Relaxed structures from a DFT study of the reaction O-WCl4* + AlHMe2 → O-WHCl3* + AlMe2Cl (ligand swap with a co-reactant; following O-H* + WCl5 → O-WCl4* + HCl; the grafted W is bonded to one O and one OH of the surface) on α-cristobalite SiO2(101) with 4.9 single silanols per nm²

They can include metastable forms and reference structures, such as a clean host or a free molecule. Learned potentials proposed many of the starting structures, and made any amorphous part.

A slab (Cl3H16O64Si32W, net moment 1 μB), relaxed in r2SCAN+rVV10 with the first 40 atoms held:
116
Lattice="12.8567 0 0 -2.0524 12.6918 0 0 0 27.5" pbc="T T F"
H 7.08 2.814 6
H 3.353 5.987 6
H -0.375 9.16 6
H 8.755 12.333 6
H 1.73 0.184 6.474
H 10.859 3.357 6.474
H 7.132 6.53 6.474
H 3.405 9.703 6.474
O 5.86 1.102 7.332
O 2.133 4.275 7.332
O 11.262 7.448 7.332
O 7.535 10.621 7.332
Si 6.589 2.542 7.355
Si 2.862 5.715 7.355
Si -0.866 8.888 7.355
Si 8.264 12.061 7.355
Si 2.254 0.294 7.843
O 9.266 0.518 7.774
Si 11.383 3.467 7.843
O 5.539 3.691 7.774
Si 7.656 6.64 7.843
O 1.812 6.864 7.774
Si 3.929 9.813 7.843
O 10.942 10.037 7.774
O 0 2.816 7.898
O 9.129 5.989 7.898
O 5.402 9.162 7.898
O 1.675 12.335 7.898
Si 5.232 0.017 8.345
O 2.383 1.84 8.29
Si 1.505 3.19 8.345
O 11.512 5.013 8.29
Si 10.634 6.363 8.345
O 7.785 8.186 8.29
Si 6.907 9.536 8.345
O 4.058 11.358 8.29
O 7.806 2.577 8.414
O 4.078 5.75 8.414
O 0.351 8.923 8.414
O 9.48 12.096 8.414
Si 1.652 8.063 8.849
Si 9.105 1.717 8.859
O 10.407 2.674 8.864
Si 5.378 4.894 8.857
O 6.681 5.848 8.862
O 2.949 9.026 8.862
Si 10.782 11.238 8.855
O -0.775 12.196 8.862
O 5.213 0.657 9.832
O 1.492 3.855 9.809
O 10.633 7.007 9.824
O 6.962 10.196 9.808
O 1.481 7.457 10.335
O 8.914 1.147 10.362
O 5.19 4.347 10.368
O 10.625 10.655 10.356
Si 0.796 3.664 11.246
O 5.417 8.575 11.181
Si 6.232 9.973 11.218
Si 4.538 0.509 11.288
O 0.008 2.248 11.262
O 9.159 5.384 11.273
Si 9.945 6.801 11.265
O 1.611 11.833 11.319
O 5.221 11.204 11.48
O 3.593 1.768 11.623
O -0.212 4.887 11.557
O 8.936 8.027 11.573
Si 9.355 1.368 11.91
Si 5.638 4.606 11.907
Si 1.92 7.74 11.869
Si 11.031 10.92 11.904
O 2.014 9.338 12.103
O 10.832 0.793 12.192
O 7.094 3.983 12.195
O 5.773 6.181 12.24
O 3.393 7.175 12.19
O -1.707 12.496 12.211
O 9.438 2.937 12.269
O -0.365 10.321 12.267
O 5.713 0.441 12.4
Si 12.382 1.184 12.397
O 1.968 3.729 12.352
Si 8.649 4.337 12.412
O 11.099 6.85 12.399
Si 4.945 7.558 12.363
O 7.357 9.994 12.38
Si 1.193 10.685 12.37
Si -0.426 5.993 12.729
Si 8.69 9.141 12.729
Si 4.978 12.254 12.685
O 8.299 0.55 12.84
Si 3.285 2.889 12.764
O 0.845 6.99 12.811
O 9.946 10.154 12.827
O 4.558 3.881 12.869
O 5.248 8.304 13.783
O -0.204 1.823 13.864
O 8.909 5.004 13.873
O 1.633 11.244 13.866
H 5.057 10.454 14.043
O 4.644 11.335 14.021
O -0.769 5.271 14.144
H 6.143 8.192 14.139
O 8.328 8.417 14.141
H 0.719 1.835 14.161
O 2.831 2.22 14.164
H 9.816 4.952 14.206
H -0.253 4.507 14.417
H 8.779 7.599 14.37
H 3.465 1.715 14.704
Cl 2.291 8.773 15.308
W 2.582 11.067 15.444
Cl 4.926 0.686 15.761
H 1.283 11.088 16.494
Cl 4.171 10.72 17.024

A slab (Cl3H16O64Si32W, net moment 1 μB), relaxed in r2SCAN+rVV10 with the first 40 atoms held:
116
Lattice="12.8567 0 0 -2.0524 12.6918 0 0 0 27.5" pbc="T T F"
H 7.08 2.814 6
H 3.353 5.987 6
H -0.375 9.16 6
H 8.755 12.333 6
H 1.73 0.184 6.474
H 10.859 3.357 6.474
H 7.132 6.53 6.474
H 3.405 9.703 6.474
O 5.86 1.102 7.332
O 2.133 4.275 7.332
O 11.262 7.448 7.332
O 7.535 10.621 7.332
Si 6.589 2.542 7.355
Si 2.862 5.715 7.355
Si -0.866 8.888 7.355
Si 8.264 12.061 7.355
Si 2.254 0.294 7.843
O 9.266 0.518 7.774
Si 11.383 3.467 7.843
O 5.539 3.691 7.774
Si 7.656 6.64 7.843
O 1.812 6.864 7.774
Si 3.929 9.813 7.843
O 10.942 10.037 7.774
O 0 2.816 7.898
O 9.129 5.989 7.898
O 5.402 9.162 7.898
O 1.675 12.335 7.898
Si 5.232 0.017 8.345
O 2.383 1.84 8.29
Si 1.505 3.19 8.345
O 11.512 5.013 8.29
Si 10.634 6.363 8.345
O 7.785 8.186 8.29
Si 6.907 9.536 8.345
O 4.058 11.358 8.29
O 7.806 2.577 8.414
O 4.078 5.75 8.414
O 0.351 8.923 8.414
O 9.48 12.096 8.414
Si 9.104 1.719 8.85
Si 10.775 11.241 8.849
O 10.409 2.671 8.864
Si 5.38 4.893 8.853
O 6.68 5.85 8.862
Si 1.65 8.063 8.851
O 2.949 9.024 8.866
O -0.77 12.186 8.867
O 5.243 0.623 9.846
O 1.532 3.813 9.83
O 10.671 7.011 9.821
O 6.94 10.183 9.819
O 8.888 1.142 10.339
O 1.462 7.482 10.348
O 10.54 10.69 10.349
O 5.209 4.324 10.355
O 9.277 5.292 11.219
O 5.478 8.504 11.2
Si 4.637 0.42 11.325
O 0.142 2.116 11.276
Si 0.901 3.547 11.289
Si 10.022 6.727 11.266
Si 6.269 9.917 11.256
O 1.757 11.706 11.341
O -0.138 4.738 11.627
O 8.976 7.904 11.619
O 5.253 11.117 11.605
O 3.641 1.633 11.681
Si 9.422 1.319 11.857
Si 5.722 4.541 11.878
Si 1.953 7.652 11.881
Si 11.03 10.836 11.88
O 10.896 0.678 11.997
O -0.347 10.187 12.011
O 7.192 3.918 12.101
O 3.436 7.071 12.105
O 5.84 6.11 12.248
O 9.565 2.878 12.256
Si 4.979 7.469 12.35
O 2.046 9.227 12.271
Si 1.177 10.569 12.307
O 5.807 0.394 12.434
Si 12.412 1.077 12.378
O 2.076 3.602 12.393
Si 8.743 4.263 12.361
O 11.19 6.757 12.385
O 7.428 9.904 12.381
O -1.662 12.376 12.354
O 8.396 0.545 12.829
Si 3.409 2.785 12.808
O 4.683 3.781 12.85
Si -0.363 5.875 12.76
O 0.92 6.861 12.835
Si 8.735 9.034 12.756
O 10.011 10.026 12.83
Si 5.085 12.222 12.787
O 12.533 1.807 13.823
O 8.96 4.953 13.821
O 5.169 8.18 13.804
O 1.304 11.167 13.86
H 9.856 4.897 14.181
O -0.723 5.176 14.183
H 6.061 8.146 14.178
O 8.376 8.331 14.177
O 4.903 11.502 14.219
O 3.086 2.158 14.256
H 4.929 10.54 14.252
H -0.306 4.33 14.38
H 8.77 7.474 14.369
H 0.151 1.352 14.529
H 3.767 1.794 14.834
Cl -0.806 9.67 15.58
W 0.737 11.361 15.555
Cl 1.166 0.101 16.304
Cl 4.396 0.12 16.361
H 1.534 10.328 16.603
